Relaxed point defects in Ag2CdSnSSe3 (P1)

Each is one defect in a periodic cell, named by the atoms that it adds and removes. Nearby atoms may have rearranged, and its site needn't be the most stable one. Unless it was free, the lattice is the bulk crystal's, which may come from another functional.

Se in place of one Ag atom (Ag11Cd6S6Se19Sn6, charge +2, atomic moments summing to 0.7 μB), relaxed in r2SCAN+rVV10:
48
Lattice="-9.199 2.9993 5.7662 -9.2081 3.0247 -5.7939 0.0537 -11.8872 0.028" pbc="T T T"
Ag -9.263 -2.521 -5.613
S -7.177 -7.375 -4.384
Se -10.602 -4.493 -4.361
Se -10.749 1.452 -4.428
S -7.421 -1.451 -4.317
Ag -9.115 -6.349 -3.197
Ag -9.288 -0.302 -3.209
Cd -12.143 -2.965 -2.868
Cd -12.244 2.999 -2.894
Cd -6.115 -3.048 -2.776
Cd -5.948 -9.095 -2.582
Se -13.921 -4.419 -1.557
Se -7.961 1.472 -1.572
Se -7.925 -4.483 -1.54
Se -14.011 1.535 -1.546
Se -10.729 -7.307 -1.365
Se -4.738 -1.425 -1.257
Se -10.769 -1.345 -1.323
Se -4.664 -7.283 -1.227
Sn -15.162 -2.707 -0.171
Sn -9.185 -8.82 -0.013
Sn -3.073 -8.827 0.04
Se -17.751 -5.461 0.003
Sn -3.154 -2.967 -0.004
Sn -9.213 -2.884 -0.001
Ag -12.235 -5.544 0.097
Ag -12.286 0.413 0.111
Ag -6.273 0.417 0.129
Sn -15.233 3.012 0.114
Ag -6.251 -5.46 0.189
S -4.372 -10.368 1.418
Se -7.626 -7.414 1.426
S -10.5 -4.38 1.43
Se -13.686 -1.453 1.445
Se -7.627 -1.494 1.448
S -10.551 1.627 1.433
Se -13.626 -7.378 1.476
S -4.404 -4.45 1.479
Ag -6.082 -9.11 2.619
Ag -12.28 -3.308 2.714
Ag -6.18 -3.307 2.72
Ag -12.333 2.651 2.79
Cd -9.295 -0.034 2.887
Cd -9.201 -5.973 2.976
Se -10.953 -7.429 4.31
Se -10.955 -1.499 4.268
Se -7.568 1.518 4.421
Se -7.754 -4.362 4.507

Se in place of one Cd atom (Ag12Cd5S6Se19Sn6, charge +2), relaxed in r2SCAN+rVV10:
48
Lattice="-9.199 2.9993 5.7662 -9.2081 3.0247 -5.7939 0.0537 -11.8872 0.028" pbc="T T T"
Ag -9.157 -8.481 -5.626
Ag -9.268 -2.554 -5.558
Se -10.674 -4.491 -4.367
S -7.525 -1.316 -4.357
Se -10.723 1.555 -4.409
S -7.415 -7.308 -4.29
Ag -9.288 -0.194 -3.071
Ag -9.206 -6.209 -2.99
Se -5.939 -3.038 -2.929
Cd -6.052 -8.925 -2.833
Cd -12.222 -3.007 -2.849
Cd -12.261 3.004 -2.798
Se -7.896 1.54 -1.557
Se -7.767 -4.475 -1.502
Se -14.006 -4.424 -1.527
Se -4.716 -1.55 -1.462
Se -14.001 1.491 -1.519
Se -4.618 -7.365 -1.278
Se -10.773 -7.276 -1.25
Se -10.804 -1.403 -1.309
Sn -15.328 3.097 -0.05
Sn -3.028 -8.904 -0.02
Sn -9.15 -8.789 0.009
Sn -3.001 -3.007 0.023
Sn -15.362 -2.885 -0.026
Sn -9.171 -2.863 -0.012
Ag -12.255 0.437 0.111
Ag -6.242 0.379 0.1
Ag -6.141 -5.612 0.171
Ag -12.351 -5.522 0.18
S -4.332 -10.451 1.361
S -10.478 -4.383 1.374
S -4.358 -4.416 1.44
Se -13.605 -1.494 1.427
Se -7.55 -1.532 1.411
S -10.488 1.583 1.411
Se -13.75 4.446 1.419
Se -7.553 -7.454 1.469
Ag -6.063 -9.302 2.651
Ag -6.14 -3.338 2.746
Ag -12.275 2.694 2.689
Ag -12.189 -3.322 2.778
Cd -9.134 -5.939 2.936
Cd -9.09 0.03 2.892
Se -10.861 -7.448 4.25
Se -10.841 -1.47 4.231
Se -7.722 -4.35 4.525
Se -7.696 1.605 4.463

Se in place of one Cd atom (Ag12Cd5S6Se19Sn6, charge +1, atomic moments summing to 0.7 μB), relaxed in r2SCAN+rVV10:
48
Lattice="-9.199 2.9993 5.7662 -9.2081 3.0247 -5.7939 0.0537 -11.8872 0.028" pbc="T T T"
Ag -9.171 -8.472 -5.606
Ag -9.278 -2.486 -5.603
Se -10.669 -4.448 -4.389
S -7.399 -1.473 -4.391
S -7.391 -7.287 -4.307
Se -10.64 1.519 -4.333
Ag -9.156 -0.364 -3.151
Ag -9.216 -6.2 -3.057
Cd -6.066 -8.929 -2.834
Cd -12.212 -2.986 -2.827
Cd -12.24 3.001 -2.812
Se -5.745 -3.391 -2.537
Se -14.003 -4.442 -1.559
Se -7.924 1.519 -1.587
Se -14.046 1.556 -1.575
Se -7.859 -4.479 -1.406
Se -4.705 -1.533 -1.371
Se -4.638 -7.36 -1.271
Se -10.764 -7.269 -1.273
Se -10.789 -1.344 -1.328
Sn -3.023 -8.885 -0.023
Sn -9.156 -8.797 -0.015
Sn -15.317 -2.862 -0.043
Sn -2.979 -2.936 0.047
Sn -9.227 -2.828 0.026
Ag -12.294 0.537 0.049
Sn -15.413 3.08 -0.033
Ag -6.278 0.417 0.112
Ag -6.101 -5.564 0.223
Ag -12.334 -5.513 0.163
S -4.308 -10.456 1.344
Se -13.549 -1.507 1.288
Se -7.54 -7.464 1.439
S -10.492 -4.381 1.417
Se -7.586 -1.502 1.432
S -10.516 1.609 1.4
Se -13.789 4.461 1.379
S -4.322 -4.371 1.473
Ag -6.057 -9.325 2.628
Ag -12.274 -3.314 2.727
Ag -6.167 -3.336 2.734
Ag -12.34 2.708 2.666
Cd -9.115 -5.961 2.933
Cd -9.143 0.046 2.915
Se -10.875 -7.449 4.243
Se -10.913 -1.445 4.215
Se -7.718 1.639 4.438
Se -7.73 -4.368 4.518

Se in place of one Sn atom (Ag12Cd6S6Se19Sn5, charge +2), relaxed in r2SCAN+rVV10:
48
Lattice="-9.199 2.9993 5.7662 -9.2081 3.0247 -5.7939 0.0537 -11.8872 0.028" pbc="T T T"
Ag -9.193 -2.634 -5.687
Ag -9.103 -8.676 -5.557
Se -10.712 -4.404 -4.356
S -7.46 -1.397 -4.377
Se -10.721 1.466 -4.374
S -7.616 -7.398 -4.154
Ag -9.195 -0.231 -3.072
Ag -9.279 -6.111 -3.034
Cd -6.123 -3.036 -2.932
Cd -12.244 -2.862 -2.867
Cd -12.305 3.017 -2.926
Cd -6.138 -8.936 -2.816
Se -7.785 -4.48 -1.498
Se -7.836 1.434 -1.451
Se -13.943 1.509 -1.51
Se -4.577 -7.381 -1.358
Se -13.91 -4.394 -1.436
Se -4.633 -1.492 -1.405
Se -10.748 -7.372 -1.323
Se -10.725 -1.384 -1.309
Sn -3.057 -2.963 -0.06
Sn -9.138 -8.861 0.029
Sn -3.026 -8.891 -0.004
Se -15.275 -2.968 0.003
Sn -9.149 -2.925 0.004
Sn -15.31 3.071 -0.017
Ag -6.067 -5.692 0.083
Ag -12.175 -5.623 0.142
Ag -6.077 0.226 0.1
Ag -12.15 0.447 0.067
Se -13.78 -1.492 1.137
Se -13.708 -7.381 1.438
Se -7.613 -7.392 1.437
S -4.418 -4.377 1.403
Se -7.581 -1.532 1.445
S -4.399 -10.29 1.451
S -10.507 -4.324 1.477
S -10.51 1.609 1.49
Ag -12.372 -3.105 2.618
Ag -12.287 2.798 2.716
Ag -6.1 -9.058 2.762
Ag -6.139 -3.275 2.78
Cd -9.148 -0.017 2.932
Cd -9.153 -5.909 2.99
Se -10.886 -1.533 4.223
Se -10.8 -7.458 4.346
Se -7.675 1.554 4.45
Se -7.56 -4.424 4.561

Se in place of one Sn atom (Ag12Cd6S6Se19Sn5, charge +1, atomic moments summing to 0.7 μB), loosely relaxed in r2SCAN+rVV10:
48
Lattice="-9.199 2.9993 5.7662 -9.2081 3.0247 -5.7939 0.0537 -11.8872 0.028" pbc="T T T"
Ag -9.202 -2.619 -5.682
Ag -9.111 -8.654 -5.578
Se -10.707 -4.409 -4.364
S -7.461 -1.39 -4.381
Se -10.726 1.467 -4.376
S -7.576 -7.39 -4.195
Ag -9.199 -0.232 -3.066
Ag -9.268 -6.133 -3.04
Cd -6.134 -3.031 -2.937
Cd -12.239 -2.877 -2.864
Cd -12.294 3.015 -2.915
Cd -6.146 -8.941 -2.816
Se -7.795 -4.478 -1.508
Se -13.948 1.508 -1.514
Se -4.588 -7.381 -1.361
Se -13.891 -4.414 -1.445
Se -4.64 -1.498 -1.395
Se -7.839 1.435 -1.444
Se -10.746 -7.373 -1.308
Se -10.727 -1.399 -1.3
Sn -9.139 -8.858 0.034
Sn -3.026 -8.876 -0.013
Se -15.273 -2.96 -0.003
Sn -3.058 -2.964 -0.044
Sn -9.144 -2.928 -0.002
Sn -15.309 3.07 -0.028
Ag -6.078 -5.674 0.091
Ag -6.067 0.235 0.11
Ag -12.153 0.448 0.067
Ag -12.179 -5.615 0.161
Se -13.772 -1.479 1.173
S -4.382 -10.291 1.447
Se -7.605 -7.398 1.443
S -4.41 -4.385 1.414
Se -7.587 -1.53 1.436
Se -13.781 4.499 1.408
S -10.492 -4.329 1.477
S -10.514 1.617 1.491
Ag -12.362 -3.124 2.615
Ag -12.292 2.803 2.732
Ag -6.087 -9.078 2.767
Ag -6.143 -3.276 2.775
Cd -9.157 -0.022 2.923
Cd -9.143 -5.91 2.994
Se -10.898 -1.523 4.223
Se -10.81 -7.444 4.336
Se -7.679 1.539 4.439
Se -7.586 -4.408 4.557

Ag in place of one S atom (Ag13Cd6S5Se18Sn6, charge +1), loosely relaxed in r2SCAN+rVV10:
48
Lattice="-9.199 2.9993 5.7662 -9.2081 3.0247 -5.7939 0.0537 -11.8872 0.028" pbc="T T T"
Se -10.538 -4.409 -4.441
Se -10.652 1.435 -4.359
S -7.382 -1.477 -4.338
Ag -9.212 -0.436 -3.147
Cd -5.912 -3.038 -2.889
Cd -12.099 -2.897 -2.912
Cd -12.21 2.998 -2.916
Ag -9.666 -5.766 -2.487
Cd -5.943 -9.146 -2.401
Se -13.956 -4.202 -1.619
Se -13.928 1.467 -1.589
Se -7.705 -4.423 -1.491
Se -8.05 1.501 -1.543
Se -4.548 -7.305 -1.28
Se -10.723 -1.366 -1.278
Se -4.684 -1.357 -1.289
Se -10.976 -7.399 -1.078
Sn -3.057 -2.889 -0.062
Sn -2.962 -8.849 0.019
Sn -9.107 -2.872 -0.019
Sn -15.283 2.928 -0.038
Sn -9.201 -8.787 0.099
Ag -12.364 -5.272 0.093
Sn -15.555 -3.018 0.15
Ag -6.316 0.426 0.102
Ag -6.167 -5.665 0.236
Ag -12.297 0.379 0.155
Ag -15.926 -5.616 0.611
S -4.285 -10.437 1.304
S -4.295 -4.422 1.35
Se -13.742 -1.561 1.294
Se -13.811 -7.316 1.383
S -10.408 -4.389 1.365
Se -7.54 -7.511 1.524
Se -7.531 -1.522 1.463
S -10.564 1.602 1.479
Ag -12.258 -3.301 2.565
Ag -5.814 -9.132 2.727
Ag -6.049 -3.387 2.682
Ag -12.319 2.775 2.755
Cd -8.999 -5.817 2.942
Cd -9.21 -0.045 2.858
Se -10.853 -7.277 4.134
Se -10.955 -1.472 4.186
Se -7.547 1.486 4.36
Se -7.618 -4.298 4.501
Ag -9.464 2.949 5.454
Ag -9.162 -2.482 5.756

Ag in place of one S atom (Ag13Cd6S5Se18Sn6, charge -1), loosely relaxed in r2SCAN+rVV10:
48
Lattice="-9.199 2.9993 5.7662 -9.2081 3.0247 -5.7939 0.0537 -11.8872 0.028" pbc="T T T"
Ag -8.543 -7.246 -5.076
S -7.536 -1.38 -4.411
Se -10.465 -4.603 -4.247
Se -10.955 1.3 -4.131
Cd -6.082 -3.002 -3.059
Cd -7.114 -8.275 -2.959
Cd -12.047 -2.861 -2.999
Ag -8.961 -0.058 -2.915
Cd -12.237 3.236 -2.778
Ag -9.045 -6.317 -2.556
Se -4.497 -7.713 -1.558
Se -13.602 -4.359 -1.536
Se -4.505 -1.495 -1.522
Se -7.652 -4.424 -1.439
Se -10.632 -1.389 -1.35
Se -13.797 1.611 -1.373
Se -7.783 1.569 -1.283
Se -10.857 -7.319 -0.948
Sn -15.465 -3.091 -0.187
Ag -5.942 -6.085 -0.143
Sn -2.913 -8.892 0.032
Sn -3.143 -3.047 -0.032
Sn -9.144 -2.945 0.021
Ag -18.26 0.075 0.017
Ag -5.954 0.133 -0.048
Sn -15.263 3.104 0.088
Ag -12.156 0.188 0.181
Sn -9.308 2.946 0.183
Ag -12.509 -5.638 0.496
Se -13.84 -1.583 1.242
S -4.478 -4.56 1.306
S -4.323 -10.371 1.365
Se -7.654 -1.377 1.381
Se -7.665 -7.406 1.471
S -10.544 -4.332 1.45
S -10.726 1.648 1.668
Se -14.216 -7.149 1.807
Ag -5.812 -2.873 2.538
Ag -5.798 -8.78 2.622
Ag -12.302 -3.056 2.73
Ag -12.275 3.349 2.791
Cd -9.039 -5.703 2.963
Cd -9.214 0.028 2.967
Se -7.372 -4.183 4.204
Se -7.389 1.531 4.228
Se -10.8 -1.537 4.37
Se -10.444 -7.396 4.528
Ag -9.416 2.083 5.596

Ag in place of one Se atom (Ag13Cd6S6Se17Sn6, charge +1), loosely relaxed in r2SCAN+rVV10:
48
Lattice="-9.199 2.9993 5.7662 -9.2081 3.0247 -5.7939 0.0537 -11.8872 0.028" pbc="T T T"
Ag -9.156 -8.529 -5.484
Se -10.677 1.433 -4.468
Se -10.571 -4.494 -4.394
S -7.516 -1.37 -4.439
S -7.346 -7.29 -4.296
Cd -6.221 -3.063 -3.163
Ag -9.301 -0.329 -3.081
Ag -9.172 -6.268 -3.024
Cd -12.122 2.906 -2.876
Cd -12.139 -3.127 -2.784
Cd -6.07 -8.844 -2.724
Se -14.027 1.545 -1.619
Se -7.884 1.492 -1.57
Se -13.974 -4.5 -1.515
Se -7.775 -4.353 -1.412
Se -10.759 -7.317 -1.265
Se -10.823 -1.398 -1.282
Se -4.599 -7.326 -1.185
Ag -5.898 -2.472 -0.343
Sn -3.263 -2.769 -0.149
Sn -15.33 3.091 -0.078
Sn -2.999 -8.898 0.011
Sn -9.124 -8.821 -0.015
Sn -15.265 -2.86 -0.039
Ag -0.163 -5.512 0.051
Sn -9.299 -2.869 0.081
Ag -12.413 0.446 0.088
Ag -12.37 -5.604 0.239
Ag -6.059 -5.407 0.314
Ag -6.37 0.508 0.298
S -4.315 1.391 1.332
S -10.471 1.464 1.295
Se -7.521 -7.455 1.415
S -10.485 -4.48 1.444
Se -13.636 -1.523 1.43
S -4.11 -4.465 1.517
Se -7.654 -1.526 1.534
Se -13.859 4.436 1.508
Ag -11.926 3.062 2.366
Ag -6.028 -9.315 2.581
Ag -6.034 -3.444 2.609
Ag -12.205 -3.367 2.789
Cd -9.041 -5.977 2.992
Cd -9.2 0.147 3.085
Se -10.99 -1.37 4.161
Se -10.79 -7.448 4.319
Se -7.641 -4.333 4.494
Se -7.638 1.683 4.472

Ag in place of one Se atom (Ag13Cd6S6Se17Sn6, charge +3), relaxed in r2SCAN+rVV10:
48
Lattice="-9.199 2.9993 5.7662 -9.2081 3.0247 -5.7939 0.0537 -11.8872 0.028" pbc="T T T"
Ag -9.298 -8.41 -5.565
Ag -8.772 -3.09 -5.366
Se -10.664 -4.475 -4.372
Se -10.752 1.496 -4.42
S -7.394 -7.419 -4.324
S -7.492 -1.298 -4.335
Ag -9.262 -6.356 -3.143
Ag -9.28 -0.173 -3.071
Cd -12.288 3.029 -2.892
Cd -6 -8.959 -2.797
Cd -12.177 -2.972 -2.829
Cd -6.304 -2.947 -2.793
Se -13.828 -4.547 -1.486
Se -7.946 -4.547 -1.542
Se -13.974 1.514 -1.547
Se -7.865 1.491 -1.536
Se -10.793 -7.316 -1.278
Se -4.637 -7.271 -1.296
Se -10.79 -1.363 -1.3
Se -4.785 -1.393 -1.209
Sn -3.048 -8.82 -0.066
Sn -9.224 -2.922 -0.064
Sn -9.155 -8.803 -0.039
Sn -15.278 -3.042 -0.046
Sn -3.144 -2.946 0.022
Sn -15.282 3.08 -0.021
Ag -12.29 0.396 0.129
Ag -6.246 -5.568 0.153
Ag -6.173 0.458 0.161
Ag -12.137 -5.522 0.3
Se -7.449 -1.646 1.287
S -4.346 -10.277 1.43
Se -7.557 -7.509 1.441
S -4.368 -4.509 1.405
Se -13.872 -1.407 1.413
Se -13.689 4.436 1.423
S -10.5 1.565 1.46
S -10.461 -4.22 1.589
Cd -8.595 0.289 2.521
Ag -12.409 -3.209 2.606
Ag -6.03 -3.302 2.716
Ag -6.107 -9.284 2.843
Ag -12.363 2.634 2.792
Cd -9.172 -6.039 2.881
Ag -12.007 -0.194 3.017
Se -10.925 -7.43 4.242
Se -7.569 -4.535 4.374
Se -7.777 1.57 4.583

Ag in place of one Se atom (Ag13Cd6S6Se17Sn6, charge -1), loosely relaxed in r2SCAN+rVV10:
48
Lattice="-9.199 2.9993 5.7662 -9.2081 3.0247 -5.7939 0.0537 -11.8872 0.028" pbc="T T T"
Ag -9.335 -8.59 -5.639
Ag -9.08 -2.591 -5.516
S -7.466 -7.491 -4.42
Se -10.625 -4.489 -4.343
Se -10.703 1.417 -4.287
S -7.361 -1.363 -4.191
Cd -5.331 -2.994 -3.357
Ag -8.992 -6.186 -3.004
Ag -9.323 -0.417 -2.96
Cd -6.095 -8.95 -2.881
Cd -12.27 -3.105 -2.815
Cd -12.261 3.006 -2.845
Se -7.643 -4.195 -1.819
Se -14.102 -4.601 -1.726
Se -14.116 1.594 -1.585
Se -7.886 1.476 -1.533
Se -10.71 -7.296 -1.358
Se -4.608 -7.325 -1.386
Se -4.713 -1.47 -1.183
Se -10.96 -1.482 -1.121
Sn -9.123 -2.98 -0.139
Sn -9.112 -8.766 -0.024
Sn -3.029 -8.826 -0.015
Ag -12.4 -5.574 -0.043
Ag -6.199 -5.423 -0.027
Sn -15.478 3.118 -0.026
Sn -15.08 -2.974 0.112
Sn -3.093 -2.958 0.059
Ag -6.286 0.331 0.169
Ag -12.682 1.079 0.505
Ag -12.871 -1.547 0.902
S -10.476 -4.515 1.234
S -4.299 -10.419 1.323
Se -7.494 -7.364 1.356
Se -7.647 -1.613 1.438
S -10.468 1.696 1.44
Se -13.766 4.426 1.354
S -4.376 -4.489 1.454
Ag -6.204 -9.397 2.517
Ag -6.204 -3.466 2.757
Cd -9.241 -0.059 2.842
Cd -9.058 -5.912 2.937
Ag -11.902 -3.411 2.876
Ag -12.351 2.703 2.854
Se -10.881 -7.364 4.221
Se -10.833 -1.491 4.373
Se -7.816 1.566 4.378
Se -7.662 -4.493 4.615

Ag in place of one Se atom (Ag13Cd6S6Se17Sn6, charge -3), loosely relaxed in r2SCAN+rVV10:
48
Lattice="-9.199 2.9993 5.7662 -9.2081 3.0247 -5.7939 0.0537 -11.8872 0.028" pbc="T T T"
Ag -9.752 -2.104 -5.297
S -7.491 -7.478 -4.535
Se -10.794 1.667 -4.371
Se -10.756 -4.428 -4.289
S -7.441 -1.349 -4.235
Ag -9.032 -6.112 -3.218
Ag -9.2 0.018 -3.1
Cd -6.055 -8.706 -2.9
Cd -5.954 -2.956 -2.908
Cd -12.321 3.156 -2.872
Cd -12.476 -3.069 -2.762
Se -7.66 -4.506 -1.58
Se -4.338 -7.249 -1.486
Se -10.723 -1.482 -1.491
Se -7.752 1.668 -1.492
Se -10.6 -7.267 -1.395
Se -13.89 -4.702 -1.365
Se -13.781 1.557 -1.356
Se -4.437 -1.668 -1.13
Sn -15.618 -2.862 -0.447
Sn -9.104 -2.954 -0.177
Sn -2.996 -8.88 -0.019
Ag -6.072 0.264 -0.037
Sn -15.357 3.039 0.001
Sn -9.149 -8.76 0.092
Ag -5.983 -5.765 0.068
Ag -12.24 -5.918 0.207
Sn -2.742 -3.429 0.266
Ag -12.067 0.184 0.257
S -10.503 -4.399 1.204
Se -13.898 -1.608 1.226
Se -7.641 -1.452 1.219
S -4.452 -10.249 1.383
S -10.317 1.557 1.507
Se -7.618 -7.284 1.557
Se -13.813 4.34 1.589
S -4.615 -4.405 1.69
Ag -11.879 -2.82 2.594
Ag -6.282 -9.152 2.901
Ag -6.222 -3.018 2.929
Ag -12.118 2.679 2.859
Cd -9.091 -5.534 3.032
Ag -11.932 -0.185 3.148
Cd -9.518 -1.345 3.237
Se -7.843 0.986 4.159
Se -10.689 -7.323 4.285
Se -8.31 -3.485 4.44
Ag -9 2.885 5.593

Ag in place of one Sn atom (Ag13Cd6S6Se18Sn5, charge -3), relaxed in r2SCAN+rVV10:
48
Lattice="-9.199 2.9993 5.7662 -9.2081 3.0247 -5.7939 0.0537 -11.8872 0.028" pbc="T T T"
Ag -9.102 -2.57 -5.697
Ag -9.199 -8.43 -5.548
Se -10.569 -4.488 -4.381
Se -10.669 1.492 -4.38
S -7.44 -7.355 -4.263
S -7.368 -1.387 -4.305
Ag -9.251 -0.359 -3.105
Ag -9.244 -6.384 -2.985
Cd -6.166 -8.904 -2.857
Cd -5.937 -3.078 -2.894
Cd -12.237 -3.117 -2.842
Cd -12.187 3.001 -2.821
Se -14.029 -4.428 -1.632
Se -7.849 -4.422 -1.574
Se -13.983 1.53 -1.564
Se -7.919 1.462 -1.515
Se -4.587 -7.404 -1.304
Se -10.816 -1.413 -1.337
Se -4.682 -1.393 -1.252
Se -10.832 -7.305 -1.146
Sn -2.961 -8.873 -0.01
Sn -9.132 -8.803 0.023
Ag -15.348 -2.851 -0.002
Sn -9.203 -2.898 -0.043
Sn -3.069 -2.915 -0.003
Sn -15.307 3.077 -0.022
Ag -6.172 -5.559 0.114
Ag -12.457 -5.386 0.11
Ag -12.334 0.442 0.229
Ag -6.234 0.426 0.167
S -4.248 -10.421 1.375
S -10.507 -4.415 1.353
S -4.321 -4.442 1.407
Se -13.638 -1.46 1.385
Se -7.612 -1.512 1.399
S -10.471 1.575 1.43
Se -13.751 4.468 1.432
Se -7.536 -7.466 1.471
Ag -6.009 -9.295 2.715
Ag -6.135 -3.376 2.662
Ag -12.258 -3.229 2.663
Ag -12.292 2.653 2.719
Cd -9.052 -5.822 2.967
Cd -9.148 -0.032 2.954
Se -10.825 -7.407 4.215
Se -10.882 -1.471 4.305
Se -7.697 -4.281 4.446
Se -7.699 1.564 4.476

Ag in place of one Sn atom (Ag13Cd6S6Se18Sn5, charge -2, atomic moments summing to 0.7 μB), relaxed in r2SCAN+rVV10:
48
Lattice="-9.199 2.9993 5.7662 -9.2081 3.0247 -5.7939 0.0537 -11.8872 0.028" pbc="T T T"
Ag -9.055 -2.661 -5.697
Ag -9.191 -8.469 -5.592
Se -10.592 -4.477 -4.37
Se -10.657 1.484 -4.373
S -7.367 -1.411 -4.326
S -7.499 -7.353 -4.247
Ag -9.207 -0.344 -3.103
Ag -9.271 -6.335 -2.964
Cd -5.941 -3.083 -2.889
Cd -12.216 -3.037 -2.857
Cd -6.175 -8.889 -2.842
Cd -12.197 2.973 -2.828
Se -14.065 -4.343 -1.673
Se -7.838 -4.427 -1.562
Se -13.989 1.519 -1.555
Se -7.901 1.463 -1.492
Se -4.6 -7.39 -1.294
Se -10.783 -1.393 -1.331
Se -4.651 -1.413 -1.263
Se -10.849 -7.314 -1.159
Sn -2.981 -8.867 -0.007
Sn -9.149 -8.805 0.024
Ag -12.47 -5.369 0.032
Sn -9.196 -2.908 -0.038
Sn -3.036 -2.93 -0.007
Sn -15.304 3.079 -0.023
Ag -6.15 -5.555 0.115
Ag -15.309 -2.923 0.082
Ag -12.321 0.426 0.203
Ag -6.181 0.42 0.156
S -10.535 -4.411 1.347
S -4.263 -10.379 1.429
Se -13.714 -7.381 1.443
S -4.336 -4.403 1.419
Se -13.616 -1.469 1.399
Se -7.604 -1.509 1.391
S -10.491 1.587 1.432
Se -7.557 -7.447 1.452
Ag -6.049 -9.274 2.708
Ag -6.177 -3.347 2.679
Ag -12.241 -3.223 2.711
Ag -12.319 2.678 2.693
Cd -9.115 -5.86 2.94
Cd -9.144 -0.011 2.929
Se -10.856 -7.416 4.233
Se -10.822 -1.494 4.315
Se -7.633 -4.424 4.45
Se -7.698 1.569 4.475

Cd in place of one S atom (Ag12Cd7S5Se18Sn6, charge +2), loosely relaxed in r2SCAN+rVV10:
48
Lattice="-9.199 2.9993 5.7662 -9.2081 3.0247 -5.7939 0.0537 -11.8872 0.028" pbc="T T T"
Se -10.426 -4.42 -4.449
S -7.374 -1.494 -4.339
Se -10.683 1.396 -4.348
Ag -9.269 -0.506 -3.204
Cd -11.993 -2.844 -3.011
Cd -5.967 -3.084 -2.88
Cd -12.221 2.985 -2.914
Ag -9.756 -5.765 -2.406
Cd -5.787 -9.443 -2.097
Se -13.819 -4.229 -1.694
Se -13.935 1.446 -1.602
Se -8.107 1.455 -1.59
Se -7.734 -4.421 -1.47
Se -4.566 -7.358 -1.259
Se -4.74 -1.364 -1.308
Se -10.742 -1.346 -1.254
Se -11.002 -7.435 -1.039
Sn -3.099 -2.885 -0.086
Ag 0.011 -5.419 0.022
Sn -15.361 -2.882 -0.019
Sn -9.094 -2.821 -0.006
Sn -15.274 2.887 -0.042
Sn -9.194 -8.82 0.078
Sn -2.916 -8.822 0.06
Ag -6.303 0.5 0.07
Ag -6.149 -5.629 0.214
Ag -12.297 -5.225 0.163
Ag -12.302 0.442 0.167
Cd -15.835 -5.522 0.512
S -4.283 -10.407 1.329
S -4.315 -4.405 1.35
Se -13.666 -1.541 1.346
Se -13.874 -7.252 1.383
S -10.352 -4.342 1.419
Se -7.512 -7.531 1.467
Se -7.533 -1.439 1.464
S -10.595 1.646 1.5
Ag -12.295 -3.408 2.592
Ag -6.09 -3.342 2.622
Ag -5.895 -9.183 2.737
Cd -9.285 -0.055 2.842
Ag -12.356 2.778 2.785
Cd -8.954 -5.864 2.915
Se -10.865 -7.244 4.117
Se -10.996 -1.492 4.182
Se -7.588 1.478 4.411
Se -7.622 -4.272 4.47
Ag -9.634 2.892 5.405

Cd in place of one S atom (Ag12Cd7S5Se18Sn6, charge -2), loosely relaxed in r2SCAN+rVV10:
48
Lattice="-9.199 2.9993 5.7662 -9.2081 3.0247 -5.7939 0.0537 -11.8872 0.028" pbc="T T T"
Ag -9.145 -2.744 -5.742
Ag -9.044 2.891 -5.572
S -7.385 -1.459 -4.449
Cd -8.609 -6.652 -4.315
Se -10.731 1.241 -4.344
Se -10.326 -4.518 -4.153
Cd -7.112 -8.871 -3.438
Cd -12.171 3.085 -3.086
Ag -9.115 -0.437 -3.047
Cd -5.967 -2.96 -2.935
Cd -12.087 -3.108 -2.718
Se -5.199 -7.618 -2.11
Ag -9.635 -5.677 -1.88
Se -13.821 1.521 -1.663
Se -14.036 -4.296 -1.441
Se -7.894 1.36 -1.417
Se -7.475 -4.41 -1.259
Se -4.565 -1.452 -1.258
Se -10.692 -1.436 -1.235
Se -10.983 -7.588 -0.963
Sn -3.038 -8.45 -0.29
Ag -5.657 -6.107 -0.098
Sn -3.042 -3.124 -0.076
Sn -15.179 2.986 -0.076
Sn -9.06 -2.9 0.069
Sn -15.455 -2.69 0.127
Ag -5.962 0.521 0.138
Ag -12.105 0.573 0.074
Sn -9.172 2.922 0.102
Ag -12.481 -5.438 0.324
Se -13.571 -1.28 1.249
S -4.134 -10.148 1.358
Se -7.53 -7.442 1.39
S -4.253 -4.69 1.361
S -10.429 -4.41 1.426
Se -7.494 -1.406 1.388
Se -14.036 4.542 1.542
S -10.528 1.628 1.652
Ag -12.468 -3.363 2.491
Ag -5.872 -3.246 2.458
Ag -5.968 -9.156 2.674
Ag -12.262 3.046 2.883
Cd -9.056 -5.977 2.999
Cd -9.184 -0.123 2.956
Se -7.542 -4.204 4.187
Se -10.914 -1.684 4.178
Se -7.566 1.438 4.358
Se -10.586 -7.422 4.521

Cd in place of one Se atom (Ag12Cd7S6Se17Sn6, charge +2), relaxed in r2SCAN+rVV10:
48
Lattice="-9.199 2.9993 5.7662 -9.2081 3.0247 -5.7939 0.0537 -11.8872 0.028" pbc="T T T"
Ag -9.201 -8.734 -5.573
S -7.459 -7.367 -4.396
S -7.535 -1.414 -4.448
Se -10.606 -4.447 -4.314
Se -10.592 1.323 -4.291
Cd -6.448 -3.313 -3.302
Ag -9.15 -6.246 -3.008
Ag -9.171 -0.46 -2.901
Cd -6.167 -8.786 -2.751
Cd -12.204 -2.94 -2.84
Cd -12.112 2.846 -2.801
Se -13.928 -4.521 -1.605
Se -14.031 1.504 -1.599
Se -7.913 1.52 -1.553
Se -7.793 -4.499 -1.443
Se -10.796 -7.31 -1.276
Se -4.616 -7.29 -1.26
Se -10.832 -1.41 -1.207
Cd -3.965 -0.306 -0.821
Sn -15.311 -2.976 -0.112
Sn -3.09 -2.839 -0.071
Sn -15.359 3.046 -0.085
Sn -9.202 -8.836 -0.001
Sn -2.979 -8.748 -0.007
Ag -0.159 -5.573 0.04
Sn -9.194 -2.915 0.001
Ag -12.398 0.437 0.123
Ag -12.385 -5.618 0.212
Ag -6.1 -5.543 0.258
Ag -6.517 0.609 0.395
S -4.28 1.367 1.239
Se -13.71 -1.578 1.328
Se -7.521 -7.535 1.399
S -10.476 -4.468 1.389
S -4.281 -4.358 1.434
Se -7.554 -1.566 1.428
S -10.512 1.48 1.379
Se -13.929 4.466 1.506
Ag -12.02 3.085 2.371
Ag -6.017 -9.359 2.62
Ag -12.25 -3.373 2.647
Ag -6.14 -3.414 2.718
Cd -9.031 -5.966 2.85
Cd -9.154 -0.088 2.946
Se -11.023 -1.461 4.154
Se -10.813 -7.405 4.339
Se -7.69 1.55 4.393
Se -7.721 -4.419 4.505
